Trigonal Ta4Nb2Mo3W3 from first principles

This crystal was built from Hf2NbMo3 (R-3m; itself a constructed crystal) by replacing Hf by Ta, then making a 1 + 1 superlattice of Mo and W (0001) planes ({111} on the underlying cubic axes).

How was it computed?
Structure relaxed by r2SCAN in our DFT code. Relaxed separately: the hybrid HSE06 (our DFT code), PBEsol (our DFT code) and the machine-learned potential PET-OMAD-S.

Computing times, on virtual CPUs of a shared AMD EPYC server
Method | k-points | One run
r2SCAN (our DFT code) | 7×7×7 | 90 s on 1 CPU
r2SCAN (VASP) | 7×7×7 | not given
PBEsol (our DFT code) | 7×7×7 | 73 s on 1 CPU
MVS (VASP) | 7×7×7 | not given
r2SCAN+SOC (our DFT code) | 7×7×7 | 1.8 min on 4 CPUs
HSE06 (our DFT code) | 7×7×7 | 99 s on 16 CPUs
HISS (our DFT code) | 7×7×7 | 1.7 min on 16 CPUs
PET-OMAD-S | n/a | under 1 s on 1 CPU
One run is the wall time to compute the 12-atom cell from scratch, at fixed geometry with those k-points, plus any analysis of its bands, orbitals and charges, which differs between methods.

HSE06 tends to make a metal's bands too wide and its moments too large, so a GGA is often nearer to measurement. The density of states is a broadened average over interpolated bands, and can be 20% or more from the value at the Fermi level itself.

What does the calculation predict?
Property | r2SCAN | HSE06 | PBEsol | PET-OMAD-S
Formation energy (eV/atom) | 0.036 | 0.000 | 0.054 | 0.051
Volume per atom (Å³) | 17.47 | 17.35 | 17.17 | 17.11
Bulk modulus (GPa) | n/a | n/a | 242 | 224
Density of states within 0.4 eV of E_F (states/eV per atom) | 0.64 | 0.47 | 0.73 | n/a
Shear modulus (GPa) | n/a | n/a | 83 | 71
Debye temperature from elasticity (K) | n/a | n/a | 315 | 292

It has no band gap in r2SCAN. It has none in HSE06 or HISS either.

What is known of its stability?
At 0 K, PBEsol finds no imaginary vibration at the zone centre. In r2SCAN it is unstable against its elements.

Where are the atoms?
Trigonal, R-3m (No. 166, hexagonal axes), with a = 5.270 Å, c = 26.157 Å
Nb 6c (0, 0, 0.2487)
W 9e (0, 1/2, 0)
Mo 9d (0, 1/2, 1/2)
Ta 6c (0, 0, 0.0607), 6c (0, 0, 0.4372)